Relaxed point defects in Zn2Mn15Co21 (P-1)

Each is one defect in a periodic cell, named by the atoms that it adds and removes. Nearby atoms may have rearranged, and its site needn't be the most stable one. Unless it was free, the lattice is the bulk crystal's, which may come from another functional.

One interstitial H atom (Co42HMn30Zn4, net moment 160.2 μB), relaxed in r2SCAN with the lattice free:
77
Lattice="1.5858 2.6209 9.4219 10.3228 -0.0033 -0.0008 -4.7678 9.1693 0.0033" pbc="T T T"
Co 1.99 1.467 0.122
Mn 3.96 2.965 0.273
Co 5.963 4.442 0.375
Mn -2.382 5.931 0.462
Co -0.377 7.354 0.62
Mn 1.579 8.889 0.736
Co 8.346 1.191 0.878
Mn -0.002 2.681 0.976
Co 1.937 4.199 1.127
Mn 3.948 5.641 1.217
Co 5.969 7.092 1.378
Zn -2.361 8.584 1.467
Co 4.369 0.921 1.609
Mn 6.361 2.407 1.734
Co 8.343 3.949 1.87
Co 0.002 5.376 1.974
Co 1.945 6.822 2.083
Mn 3.965 8.306 2.213
Mn 2.369 2.173 2.42
Co 5.95 9.81 2.354
Co 4.415 3.651 2.611
Co 6.352 5.096 2.726
Co -1.989 6.53 2.838
Mn 0.007 8.054 2.961
Co 2.006 9.547 3.087
Zn 8.72 1.899 3.225
Co 0.385 3.382 3.319
Mn 2.405 4.832 3.48
Co 4.411 6.274 3.567
Mn 6.339 7.776 3.727
Co -1.998 9.187 3.821
H 3.031 1.602 3.915
Mn 4.819 1.582 3.971
Co 6.738 3.117 4.078
Mn 8.739 4.541 4.245
Co 0.393 6.027 4.33
Mn 2.399 7.504 4.422
Co 4.36 9.01 4.558
Mn 11.109 1.308 4.711
Co 2.77 2.862 4.871
Mn 4.758 4.28 4.994
Co 6.753 5.75 5.087
Mn -1.591 7.228 5.189
Co 0.413 8.663 5.336
Mn 2.369 10.201 5.45
Co 9.136 2.505 5.591
Mn 0.782 4 5.697
Co 2.73 5.506 5.844
Mn 4.738 6.951 5.932
Co 6.754 8.4 6.092
Zn -1.573 9.882 6.196
Co 5.157 2.234 6.337
Mn 7.148 3.715 6.449
Co 9.131 5.249 6.585
Co 0.796 6.686 6.688
Co 2.732 8.135 6.797
Mn 4.756 9.62 6.924
Co 6.745 11.127 7.072
Mn 3.185 3.469 7.191
Co 5.205 4.958 7.325
Co 7.143 6.407 7.44
Co -1.187 7.814 7.562
Mn 0.782 9.372 7.675
Co 2.794 10.858 7.797
Zn 9.511 3.207 7.938
Co 1.18 4.686 8.032
Mn 3.2 6.139 8.189
Co 5.207 7.588 8.278
Mn 7.15 9.093 8.431
Co -1.198 10.588 8.537
Mn 5.573 2.89 8.679
Co 7.531 4.422 8.789
Mn 9.533 5.85 8.954
Co 1.188 7.337 9.041
Mn 3.192 8.819 9.128
Co 5.158 10.321 9.264
Mn 1.592 2.62 9.419
